Relaxed structures from a DFT study of these cases:
- a C vacancy near the interface of SiO2 on the polar faces of 4H-SiC
- a C vacancy with 4 N in place of 4 Si beside it near the interface of SiO2 on the polar faces of 4H-SiC

They can include metastable forms and reference structures, such as a clean host or a free molecule. Learned potentials proposed many of the starting structures, and made any amorphous part.

A periodic cell (C90H8N4O63Si116, charge +3, net moment 1 μB), relaxed in r2SCAN:
281
Lattice="11.0972 0 0 -0.4268 11.089 0 -0.8096 0.6209 25.9901" pbc="T T T"
C 4.048 4.659 0.519
C 3.157 7.653 0.647
C 4.925 1.656 0.661
C 6.145 6.892 0.723
C 8.265 9.055 0.726
C 10.837 0.141 0.787
C 7.949 1.069 0.759
C 1.871 2.408 0.783
C 9.998 3.077 0.814
C 7.021 3.92 0.803
C 0.959 5.328 0.753
C 9.175 6.097 0.842
C 0.172 8.318 0.835
C 5.292 9.843 0.807
C 2.304 10.589 0.782
Si 3.616 2.923 1.228
Si 2.743 5.88 1.175
Si 5.723 5.16 1.299
Si 4.864 8.112 1.343
Si 7.023 10.349 1.278
Si 1.443 0.686 1.392
Si 6.583 2.203 1.355
Si 0.591 3.604 1.399
Si 8.727 4.346 1.406
Si 7.84 7.35 1.367
Si 1.885 8.847 1.357
Si 9.969 9.529 1.393
Si 4.021 11.071 1.37
Si 9.621 1.391 1.512
Si -0.235 6.614 1.458
C 3.607 2.925 3.18
C 5.715 5.145 3.221
C 2.74 5.872 3.158
C 4.865 8.105 3.246
C 7.02 10.341 3.217
C 1.452 0.695 3.291
C 6.581 2.183 3.259
C 0.607 3.632 3.299
C 8.723 4.386 3.296
C -0.229 6.599 3.326
C 7.862 7.349 3.267
C 1.894 8.834 3.266
C 9.987 9.551 3.293
C 4.022 11.068 3.267
C 9.586 1.415 3.364
Si 5.297 3.42 3.833
Si 2.33 4.152 3.822
Si 4.436 6.377 3.836
Si 6.161 0.46 3.865
Si 3.167 1.208 3.852
Si 0.192 1.917 3.946
Si 8.284 2.661 3.903
Si 10.435 4.871 3.912
Si 7.424 5.625 3.87
Si 1.49 7.101 3.873
Si 9.57 7.832 3.907
Si 6.579 8.605 3.853
Si 3.594 9.341 3.879
Si 0.606 10.053 3.901
Si 8.708 10.777 3.919
C 6.158 0.457 5.777
C 3.164 1.208 5.787
C 0.178 1.912 5.849
C 8.276 2.66 5.808
C 5.297 3.418 5.764
C 2.337 4.145 5.775
C 10.437 4.871 5.81
C 7.425 5.624 5.787
C 4.442 6.386 5.767
C 1.492 7.102 5.797
C 9.574 7.833 5.804
C 6.575 8.604 5.776
C 3.596 9.352 5.797
C 0.611 10.058 5.82
C 8.7 10.779 5.822
Si 3.613 2.912 6.321
Si 1.469 0.691 6.436
Si 9.542 1.414 6.421
Si 6.561 2.173 6.374
Si 0.63 3.642 6.4
Si 8.717 4.386 6.387
Si 5.707 5.15 6.366
Si 2.761 5.866 6.398
Si -0.225 6.606 6.39
Si 7.851 7.362 6.38
Si 4.871 8.121 6.396
Si 1.905 8.836 6.422
Si 9.993 9.558 6.422
Si 6.99 10.316 6.43
Si 4.031 11.079 6.385
C 4.492 0.213 8.319
C 9.497 1.418 8.323
C 6.349 2.156 8.317
N 3.737 2.803 8.29
C 0.693 3.623 8.296
C 8.713 4.359 8.279
C 5.679 5.138 8.291
C 2.772 5.797 8.331
C -0.213 6.608 8.277
C 7.839 7.366 8.269
C 4.857 8.16 8.313
C 1.937 8.853 8.334
C 9.995 9.569 8.32
C 1.497 0.705 8.37
C 6.969 10.335 8.369
C 4.892 1.693 8.538
Si 9.146 6.146 8.848
Si 10.039 3.111 8.872
Si 6.951 3.898 8.854
Si 4.038 4.554 8.929
Si 1.038 5.359 8.929
Si 6.132 6.898 8.907
Si 3.192 7.578 8.947
Si 0.199 8.344 8.928
Si 8.267 9.089 8.934
Si -0.689 11.298 8.943
Si 7.741 0.985 8.984
Si 1.977 2.406 8.974
Si 5.244 9.92 9.001
Si 2.414 10.602 8.998
N 7.023 4.082 10.58
C 10.041 3.104 10.728
C 9.156 6.149 10.699
C 1.046 5.345 10.833
C 6.111 6.829 10.795
C 3.187 7.515 10.846
C 0.185 8.324 10.815
C 8.234 9.091 10.831
C -0.606 11.308 10.824
C 2.107 2.524 10.892
N 3.974 4.463 10.865
C 2.543 10.497 10.939
C 7.789 1.036 10.996
C 5.112 9.864 10.966
Si 8.707 4.385 11.089
Si 1.598 0.698 11.431
Si 5.805 5.064 11.353
Si -0.265 6.585 11.419
Si 7.854 7.305 11.421
Si 10.008 9.57 11.433
Si 9.642 1.445 11.529
Si 0.6 3.64 11.478
Si 2.725 5.826 11.48
Si 4.861 8.049 11.517
Si 1.903 8.775 11.46
Si 6.914 10.263 11.528
C 3.317 3.13 11.615
N 3.955 10.684 11.621
C 6.89 1.735 11.827
C 8.698 4.3 12.809
C 3.547 2.93 13.132
C 1.465 0.662 13.243
C 6.653 2.078 13.169
C 5.814 5.022 13.179
C 3.988 10.872 13.173
C 2.782 5.821 13.344
C -0.302 6.514 13.311
C 7.884 7.241 13.308
C 1.859 8.749 13.315
C 10.007 9.549 13.29
C 0.547 3.609 13.398
C 4.912 8.001 13.436
C 7.011 10.23 13.377
C 9.6 1.433 13.474
Si 5.31 3.34 13.741
Si 3.171 1.117 13.783
Si 10.17 4.778 13.839
Si 7.621 5.405 13.797
Si 8.389 2.856 13.906
Si 4.553 6.236 13.909
Si 1.404 7.035 13.923
Si 9.585 7.799 13.876
Si 0.622 10.027 13.895
Si 5.676 11.398 13.901
Si 0.252 1.862 14.024
Si 2.221 4.178 14.022
Si 6.652 8.474 14.024
Si 8.728 10.754 13.977
Si 3.53 9.142 14.055
C 8.692 4.386 15.147
O 3.056 1.045 15.427
O 5.423 3.446 15.377
H 1.279 7.066 15.372
O 5.93 0.479 15.486
O 4.845 6.014 15.499
O 9.544 7.934 15.495
O 0.737 10.233 15.518
O 1.985 4.426 15.626
O 7.001 8.529 15.636
O 8.726 10.504 15.593
O 0.537 1.674 15.656
O 3.328 8.891 15.663
Si 1.663 0.557 16.188
H 8.68 4.425 16.233
Si 8.5 8.992 16.179
Si 5.192 4.702 16.415
Si 6.182 0.721 17.09
Si 2.428 5.04 17.09
O 2.519 6.653 17.056
Si 3.091 8.175 17.137
O 7.438 1.728 17.238
H 10.46 1.742 17.152
O 3.889 4.383 17.302
O 6.319 5.034 17.505
O 4.863 1.425 17.716
O 8.818 8.954 17.724
O 6.05 10.35 17.736
O 4.554 8.128 17.788
O 1.388 11.474 17.773
O 9.988 1.418 17.926
O 2.057 9.012 18.047
Si 8.591 2.092 18.342
O 1.534 4.517 18.317
O 8.76 3.717 18.432
O 8.99 6.437 18.63
Si 5.616 9.03 18.599
Si 8.444 7.939 18.932
Si 1.515 10.278 18.92
O 6.828 8.031 18.973
Si 4.551 2.159 19.146
Si 5.912 4.949 19.131
O 2.994 2.551 19.302
O 5.491 3.422 19.397
Si 8.733 5.024 19.407
H 4.862 5.898 19.484
O 0.077 10.046 19.605
O 8.117 1.427 19.738
Si 1.886 3.656 19.675
O 7.241 5.192 20.011
O 4.948 9.535 19.96
O 2.558 10.574 20.136
O 0.524 2.952 20.189
O 4.991 1.104 20.271
O 9.112 8.522 20.263
O 9.797 4.818 20.592
Si 4.1 10.704 20.663
Si -0.983 9.682 20.784
O 2.419 4.63 20.881
Si 8.643 1.135 21.243
Si -0.529 3.563 21.278
O 9.223 10.95 21.25
O 9.504 2.436 21.704
O 1.047 6.689 21.764
O -0.191 9.044 22.048
O 7.336 0.903 22.194
Si 1.629 5.229 22.177
O 4.531 10.619 22.221
O 0.381 4.202 22.482
Si 0.205 7.655 22.753
Si 5.612 11.507 23.062
O 9.969 6.832 23.224
O 2.51 5.478 23.519
O 5.188 1.552 23.813
O 8.814 4.505 24.136
O 1.149 7.936 24.051
O 9.744 2.068 24.34
O 4.159 3.723 24.26
O 5.064 6.024 24.331
O 3.933 8.225 24.295
O 6.679 8.265 24.308
O 6.153 10.677 24.332
O 2.603 1.63 24.397
O 2.379 10.155 24.361
O 8.704 10.401 24.359
O -0.014 11.275 24.357
Si 9.586 5.918 24.49
Si 3.674 5.191 24.606
Si 4.078 2.218 24.749
Si 5.312 7.544 24.833
Si 2.433 8.595 24.773
Si 7.311 9.694 24.851
Si 1.486 11.358 24.918
Si 9.617 11.66 24.9
Si 8.778 3.158 25.063
O -0.102 5.684 25.318
O 7.422 2.178 25.355
O 8.561 6.814 25.39
H 0.972 3.038 25.678
H 6.244 4.532 25.697
H -0.659 8.888 25.729
H 4.451 10.475 25.703

A periodic cell (C90H8N4O63Si116, charge +3, net moment 1 μB), relaxed in r2SCAN:
281
Lattice="11.0972 0 0 -0.4268 11.089 0 -0.8096 0.6209 25.9901" pbc="T T T"
C 4.042 4.646 0.52
C 3.15 7.639 0.643
C 4.916 1.644 0.658
C 0.951 5.316 0.748
C 6.136 6.878 0.721
C 8.255 9.042 0.721
C 10.828 0.128 0.781
C 7.939 1.057 0.755
C 1.863 2.395 0.778
C 9.99 3.065 0.808
C 7.012 3.907 0.801
C 9.166 6.084 0.836
C 0.163 8.305 0.828
C 5.283 9.829 0.803
C 2.296 10.576 0.776
Si 3.608 2.91 1.227
Si 2.735 5.867 1.173
Si 5.715 5.147 1.301
Si 4.856 8.099 1.341
Si 7.013 10.336 1.274
Si 1.434 0.673 1.386
Si 6.573 2.191 1.354
Si 0.583 3.592 1.393
Si 8.718 4.333 1.402
Si 7.831 7.337 1.363
Si 1.877 8.833 1.351
Si 9.96 9.515 1.386
Si 4.012 11.057 1.366
Si 9.612 1.379 1.507
Si -0.243 6.601 1.451
C 3.597 2.911 3.177
C 5.705 5.13 3.221
C 2.732 5.857 3.154
C 4.856 8.09 3.244
C 7.01 10.328 3.213
C 1.442 0.679 3.284
C 6.569 2.17 3.258
C 0.598 3.618 3.292
C 8.713 4.373 3.292
C -0.239 6.585 3.318
C 7.851 7.334 3.263
C 1.885 8.818 3.257
C 9.975 9.536 3.284
C 4.012 11.053 3.263
C 9.574 1.401 3.358
Si 3.157 1.194 3.847
Si 5.284 3.406 3.837
Si 2.321 4.138 3.82
Si 4.428 6.362 3.838
Si 6.151 0.447 3.861
Si 0.181 1.903 3.936
Si 8.272 2.648 3.899
Si 10.425 4.857 3.905
Si 7.413 5.61 3.87
Si 1.48 7.086 3.868
Si 9.559 7.816 3.9
Si 6.569 8.591 3.851
Si 3.585 9.325 3.875
Si 0.595 10.034 3.889
Si 8.699 10.763 3.913
C 6.148 0.445 5.776
C 3.151 1.191 5.78
C 0.166 1.896 5.838
C 8.262 2.648 5.805
C 5.279 3.404 5.773
C 2.328 4.13 5.77
C 10.426 4.857 5.799
C 7.412 5.608 5.785
C 4.435 6.372 5.766
C 1.484 7.084 5.787
C 9.561 7.815 5.795
C 6.565 8.59 5.776
C 3.587 9.335 5.794
C 0.597 10.031 5.801
C 8.691 10.766 5.817
Si 3.594 2.895 6.335
Si 1.452 0.66 6.409
Si 9.531 1.404 6.41
Si 6.546 2.163 6.372
Si 0.62 3.63 6.387
Si 8.708 4.375 6.386
Si 5.695 5.136 6.382
Si 2.755 5.851 6.401
Si -0.233 6.59 6.382
Si 7.84 7.345 6.378
Si 4.861 8.104 6.399
Si 1.895 8.815 6.413
Si 9.981 9.537 6.41
Si 6.981 10.303 6.423
Si 4.018 11.064 6.376
C 4.478 0.198 8.311
C 1.466 0.653 8.325
C 9.484 1.41 8.317
C 6.326 2.148 8.328
N 3.703 2.764 8.313
C 0.679 3.614 8.277
C 8.708 4.348 8.276
C 5.667 5.122 8.302
C 2.769 5.786 8.319
C -0.218 6.592 8.266
C 7.829 7.35 8.267
C 4.85 8.146 8.317
C 1.929 8.831 8.325
C 9.978 9.543 8.308
C 6.96 10.325 8.373
C 4.858 1.683 8.523
Si 9.145 6.135 8.844
Si 7.73 0.982 8.942
Si 1.884 2.34 8.939
Si 10.035 3.107 8.877
Si 6.947 3.897 8.872
Si 1.045 5.35 8.919
Si 6.126 6.879 8.918
Si 0.192 8.325 8.919
Si 8.255 9.068 8.928
Si 10.379 11.267 8.924
Si 4.022 4.54 8.993
Si 3.184 7.556 8.956
Si 5.229 9.907 8.994
Si 2.398 10.58 8.969
N 7.085 4.071 10.595
N 1.73 2.294 10.676
C 10.074 3.112 10.733
C 9.171 6.154 10.697
C 1.058 5.33 10.811
C 6.135 6.836 10.809
C 0.185 8.315 10.808
C 8.223 9.078 10.828
C -0.668 11.256 10.811
C 3.179 7.519 10.858
C 2.518 10.514 10.911
C 7.751 1.03 10.992
C 4.075 4.449 10.953
C 5.097 9.87 10.962
Si 8.752 4.385 11.088
Si 1.524 0.677 11.369
Si 5.849 5.052 11.369
Si -0.244 6.567 11.406
Si 7.861 7.299 11.419
Si 1.908 8.777 11.446
Si 9.986 9.541 11.424
Si 9.686 1.475 11.521
Si 0.748 3.604 11.458
Si 2.732 5.784 11.516
Si 4.858 8.036 11.513
Si 6.901 10.229 11.527
N 3.95 10.705 11.603
C 7.068 1.74 11.918
C 3.29 3.663 11.948
C 8.743 4.328 12.814
C 3.989 10.912 13.146
C 1.479 0.713 13.193
C 6.672 2.07 13.161
C 3.637 3.019 13.245
C 5.885 5.054 13.224
C -0.272 6.534 13.307
C 7.913 7.259 13.311
C 1.868 8.786 13.303
C 10.02 9.564 13.282
C 0.588 3.612 13.383
C 2.786 5.887 13.413
C 4.928 8.026 13.438
C 7.02 10.236 13.374
C 9.619 1.445 13.467
Si 3.18 1.173 13.763
Si 5.395 3.399 13.83
Si 10.232 4.797 13.82
Si 7.669 5.434 13.815
Si 8.488 2.908 13.919
Si 4.574 6.265 13.933
Si 1.417 7.085 13.95
Si 9.61 7.814 13.875
Si 0.638 10.061 13.865
Si 5.674 11.382 13.9
Si 0.278 1.889 14.014
Si 2.227 4.227 14.046
Si 6.669 8.478 14.025
Si 3.535 9.164 14.046
Si 8.743 10.76 13.973
C 8.755 4.407 15.162
O 3.062 1.059 15.404
H 1.225 7.168 15.392
O 5.936 0.508 15.477
O 5.556 3.498 15.456
O 4.88 6.055 15.524
O 9.563 7.948 15.495
O 0.743 10.267 15.488
O 0.55 1.696 15.645
O 7.016 8.541 15.637
O 8.736 10.516 15.588
O 1.944 4.455 15.652
O 3.335 8.923 15.656
Si 1.673 0.578 16.175
H 8.755 4.43 16.248
Si 8.515 9.003 16.177
Si 5.228 4.763 16.462
O 2.531 6.678 17.049
Si 6.192 0.74 17.088
Si 2.431 5.066 17.097
Si 3.096 8.199 17.129
O 7.453 1.738 17.234
H 10.479 1.794 17.17
O 3.897 4.406 17.288
O 6.319 5.127 17.575
O 4.875 1.445 17.715
O 8.827 8.964 17.723
O 6.058 10.366 17.723
O 4.56 8.15 17.781
O 1.392 11.49 17.76
O 10 1.452 17.932
O 2.06 9.034 18.039
Si 8.595 2.107 18.349
O 1.552 4.553 18.34
O 8.741 3.732 18.45
O 8.982 6.446 18.64
Si 5.621 9.049 18.593
Si 8.445 7.953 18.933
Si 1.518 10.298 18.913
O 6.83 8.05 18.972
Si 4.562 2.18 19.146
Si 5.915 4.984 19.193
O 3.005 2.571 19.295
O 5.503 3.444 19.396
Si 8.732 5.038 19.429
H 4.855 5.91 19.578
O 0.083 10.063 19.603
O 8.12 1.423 19.735
Si 1.899 3.674 19.684
O 4.952 9.56 19.949
O 7.252 5.208 20.066
O 2.562 10.599 20.125
O 0.537 2.962 20.19
O 4.998 1.125 20.27
O 9.115 8.537 20.261
O 9.816 4.83 20.594
Si 4.103 10.725 20.657
Si -0.976 9.692 20.785
O 2.433 4.632 20.901
Si 8.645 1.14 21.244
Si -0.52 3.569 21.279
O 9.232 10.96 21.255
O 9.504 2.446 21.694
O 1.043 6.686 21.765
O -0.188 9.043 22.044
O 7.339 0.908 22.194
Si 1.631 5.232 22.188
O 4.53 10.63 22.214
O 0.386 4.199 22.488
Si 0.197 7.651 22.753
Si 5.613 11.51 23.062
O 9.96 6.828 23.22
O 2.503 5.488 23.531
O 5.189 1.553 23.814
O 8.81 4.492 24.128
O 1.137 7.931 24.052
O 9.733 2.053 24.331
O 4.138 3.713 24.253
O 5.061 6.009 24.332
O 3.925 8.209 24.29
O 6.668 8.255 24.304
O 6.149 10.669 24.325
O 2.599 1.614 24.39
O 2.374 10.141 24.357
O 8.698 10.386 24.354
O -0.02 11.263 24.351
Si 9.578 5.908 24.485
Si 3.668 5.182 24.613
Si 4.07 2.209 24.747
Si 5.305 7.531 24.832
Si 2.426 8.582 24.771
Si 7.303 9.682 24.847
Si 1.48 11.343 24.913
Si 9.61 11.647 24.894
Si 8.771 3.146 25.057
O -0.11 5.675 25.311
O 7.414 2.166 25.351
O 8.549 6.799 25.383
H 0.966 3.026 25.672
H 6.233 4.519 25.695
H -0.667 8.875 25.722
H 4.442 10.46 25.699

A periodic cell (C90H8N4O63Si116, charge +2, net moment 2 μB), relaxed in r2SCAN:
281
Lattice="11.0972 0 0 -0.4268 11.089 0 -0.8096 0.6209 25.9901" pbc="T T T"
C 4.04 4.66 0.514
C 3.148 7.653 0.643
C 4.915 1.656 0.656
C 0.95 5.329 0.746
C 6.136 6.892 0.72
C 8.254 9.056 0.724
C 10.827 0.14 0.784
C 7.938 1.07 0.754
C 1.861 2.409 0.775
C 9.988 3.079 0.808
C 7.01 3.919 0.8
C 9.164 6.097 0.834
C 0.161 8.318 0.828
C 5.282 9.843 0.801
C 2.295 10.59 0.776
Si 3.606 2.923 1.227
Si 2.734 5.88 1.175
Si 5.714 5.16 1.301
Si 4.855 8.113 1.344
Si 7.011 10.35 1.28
Si 1.434 0.688 1.389
Si 6.572 2.202 1.357
Si 0.581 3.606 1.394
Si 8.716 4.347 1.404
Si 7.831 7.351 1.366
Si 1.875 8.847 1.354
Si 9.959 9.529 1.394
Si 4.012 11.07 1.369
Si 9.609 1.392 1.509
Si -0.246 6.614 1.452
C 2.729 5.87 3.149
C 3.596 2.924 3.173
C 5.703 5.144 3.216
C 4.854 8.104 3.24
C 7.006 10.342 3.215
C 1.439 0.697 3.283
C 6.566 2.181 3.256
C 0.594 3.634 3.287
C 8.711 4.386 3.289
C -0.244 6.6 3.315
C 7.85 7.35 3.261
C 1.881 8.834 3.256
C 9.972 9.551 3.287
C 4.01 11.066 3.26
C 9.57 1.415 3.356
Si 5.284 3.42 3.837
Si 2.318 4.15 3.821
Si 4.425 6.376 3.837
Si 6.145 0.458 3.872
Si 3.155 1.205 3.851
Si 0.176 1.921 3.937
Si 8.268 2.661 3.903
Si 10.422 4.872 3.908
Si 7.412 5.625 3.87
Si 1.475 7.099 3.867
Si 9.557 7.832 3.906
Si 6.567 8.605 3.855
Si 3.582 9.339 3.877
Si 0.592 10.053 3.896
Si 8.694 10.778 3.92
C 6.137 0.453 5.785
C 3.149 1.202 5.777
C 0.155 1.92 5.828
C 8.255 2.662 5.801
C 5.281 3.418 5.759
C 2.325 4.141 5.763
C 10.423 4.872 5.8
C 7.413 5.625 5.777
C 4.431 6.385 5.758
C 1.476 7.097 5.778
C 9.56 7.834 5.798
C 6.564 8.604 5.773
C 3.582 9.346 5.788
C 0.594 10.059 5.805
C 8.684 10.781 5.819
Si 3.599 2.905 6.325
Si 1.441 0.7 6.414
Si 9.522 1.42 6.417
Si 6.541 2.174 6.383
Si 0.618 3.645 6.396
Si 8.702 4.388 6.387
Si 5.697 5.151 6.373
Si 2.748 5.865 6.395
Si -0.238 6.606 6.39
Si 7.838 7.361 6.386
Si 4.86 8.117 6.397
Si 1.887 8.829 6.406
Si 9.98 9.558 6.421
Si 6.975 10.314 6.44
Si 4.007 11.068 6.399
C 1.448 0.726 8.321
C 9.469 1.427 8.31
C 6.323 2.15 8.321
N 3.719 2.778 8.25
C 0.683 3.629 8.285
C 8.701 4.36 8.27
C 5.672 5.138 8.276
C 2.763 5.8 8.302
C -0.226 6.608 8.27
C 7.827 7.365 8.27
C 4.85 8.156 8.307
C 1.917 8.841 8.301
C 9.983 9.571 8.312
C 6.952 10.331 8.381
C 4.017 11.277 8.353
C 4.851 1.684 8.518
Si 10.799 0.219 8.931
Si 10.028 3.117 8.867
Si 6.936 3.9 8.864
Si 1.038 5.365 8.927
Si 9.137 6.145 8.851
Si 6.121 6.887 8.925
Si 3.182 7.573 8.931
Si 0.19 8.339 8.935
Si 8.263 9.083 8.94
Si 2.297 10.593 8.948
Si 7.72 0.989 8.993
Si 1.97 2.409 8.959
Si 4.029 4.543 8.956
Si 5.231 9.9 9.015
N 7.05 4.083 10.582
C 10.045 3.115 10.719
C 9.162 6.155 10.699
N 2.104 10.502 10.692
C 1.04 5.358 10.825
C 6.109 6.827 10.813
C 3.182 7.557 10.812
C 0.217 8.325 10.818
C 8.279 9.076 10.833
C -0.673 11.329 10.811
C 2.086 2.505 10.889
C 3.955 4.409 10.888
C 7.798 1.049 10.998
C 5.264 9.881 10.988
Si 8.716 4.392 11.089
Si 1.52 0.689 11.368
Si 5.774 5.029 11.355
Si -0.252 6.596 11.41
Si 7.851 7.297 11.422
Si 1.972 8.862 11.431
Si 10.034 9.56 11.421
Si 9.628 1.466 11.521
N 3.415 3.058 11.543
Si 0.618 3.644 11.457
Si 2.751 5.824 11.455
Si 4.829 8.063 11.537
Si 7.024 10.279 11.532
C 6.91 1.752 11.838
C 4.196 10.14 11.961
C 8.725 4.301 12.811
C 3.554 2.898 13.116
C 1.508 0.624 13.191
C 6.691 2.082 13.191
C 5.85 5.011 13.203
C 2.796 5.828 13.344
C -0.278 6.516 13.307
C 7.908 7.236 13.313
C 1.886 8.77 13.289
C 10.035 9.543 13.285
C 4.126 10.841 13.259
C 0.571 3.605 13.382
C 7.064 10.231 13.384
C 9.632 1.432 13.468
C 4.942 7.973 13.468
Si 3.217 1.077 13.741
Si 5.325 3.328 13.726
Si 10.201 4.777 13.831
Si 7.643 5.398 13.802
Si 8.425 2.86 13.909
Si 4.574 6.21 13.914
Si 1.43 7.045 13.899
Si 9.609 7.794 13.87
Si 0.647 10.011 13.878
Si 6.204 0.339 13.96
Si 0.296 1.854 13.986
Si 2.25 4.164 13.995
Si 6.681 8.466 14.028
Si 8.775 10.752 13.976
Si 3.552 9.111 14.063
C 8.731 4.385 15.149
H 1.298 7.119 15.349
O 3.091 1.022 15.391
O 5.398 3.407 15.373
O 6.048 0.475 15.546
O 4.839 5.982 15.517
O 9.569 7.933 15.494
O 0.764 10.221 15.503
O 0.578 1.658 15.623
O 2.01 4.412 15.612
O 7.027 8.542 15.646
O 8.773 10.508 15.598
O 3.328 8.86 15.673
Si 1.702 0.544 16.157
H 8.728 4.422 16.234
Si 8.532 8.996 16.173
Si 5.189 4.662 16.41
Si 6.23 0.735 17.14
H 10.482 1.715 17.125
Si 2.438 5.016 17.077
O 2.532 6.63 17.079
Si 3.098 8.153 17.142
O 7.476 1.752 17.29
O 3.895 4.355 17.321
O 6.329 4.974 17.501
O 4.896 1.45 17.728
O 8.837 8.958 17.724
O 1.425 11.461 17.749
O 4.564 8.137 17.8
O 6.073 10.369 17.808
O 10.038 1.43 17.932
O 2.06 8.989 18.058
O 1.537 4.489 18.305
Si 8.648 2.107 18.362
O 8.82 3.729 18.455
Si 5.626 9.025 18.622
O 9.017 6.45 18.653
Si 8.46 7.952 18.934
Si 1.531 10.274 18.904
O 6.844 8.027 18.982
Si 5.921 4.939 19.123
Si 4.558 2.16 19.162
O 2.995 2.531 19.326
Si 8.754 5.036 19.423
O 5.475 3.432 19.454
H 4.888 5.914 19.456
O 0.092 10.066 19.603
Si 1.888 3.649 19.67
O 8.17 1.441 19.757
O 7.252 5.187 20.003
O 4.954 9.503 19.994
O 2.572 10.571 20.126
O 0.522 2.959 20.2
O 5.011 1.087 20.267
O 9.119 8.548 20.265
O 9.801 4.835 20.627
Si 4.11 10.693 20.666
Si -0.964 9.697 20.785
O 2.421 4.633 20.872
Si 8.666 1.143 21.266
Si -0.521 3.574 21.296
O 9.253 10.963 21.277
O 9.517 2.448 21.735
O 1.047 6.689 21.758
O -0.175 9.045 22.044
O 7.346 0.906 22.199
Si 1.64 5.235 22.172
O 4.532 10.625 22.229
O 0.4 4.205 22.495
Si 0.205 7.653 22.75
Si 5.615 11.516 23.064
O 9.964 6.835 23.217
O 2.522 5.494 23.509
O 5.189 1.564 23.807
O 1.145 7.929 24.049
O 8.811 4.503 24.126
O 9.736 2.067 24.342
O 4.146 3.723 24.255
O 5.065 6.023 24.33
O 3.926 8.222 24.291
O 6.668 8.272 24.304
O 6.15 10.686 24.335
O 2.602 1.623 24.387
O 2.366 10.15 24.355
O 8.698 10.4 24.357
O -0.021 11.278 24.352
Si 9.579 5.919 24.484
Si 3.672 5.194 24.608
Si 4.073 2.219 24.747
Si 5.306 7.545 24.835
Si 2.426 8.592 24.774
Si 7.303 9.697 24.854
Si 1.479 11.356 24.915
Si 9.61 11.66 24.902
Si 8.769 3.16 25.061
O 7.411 2.182 25.348
O -0.11 5.689 25.309
O 8.547 6.81 25.379
H 0.963 3.039 25.67
H 6.232 4.528 25.695
H -0.672 8.892 25.722
H 4.442 10.474 25.698
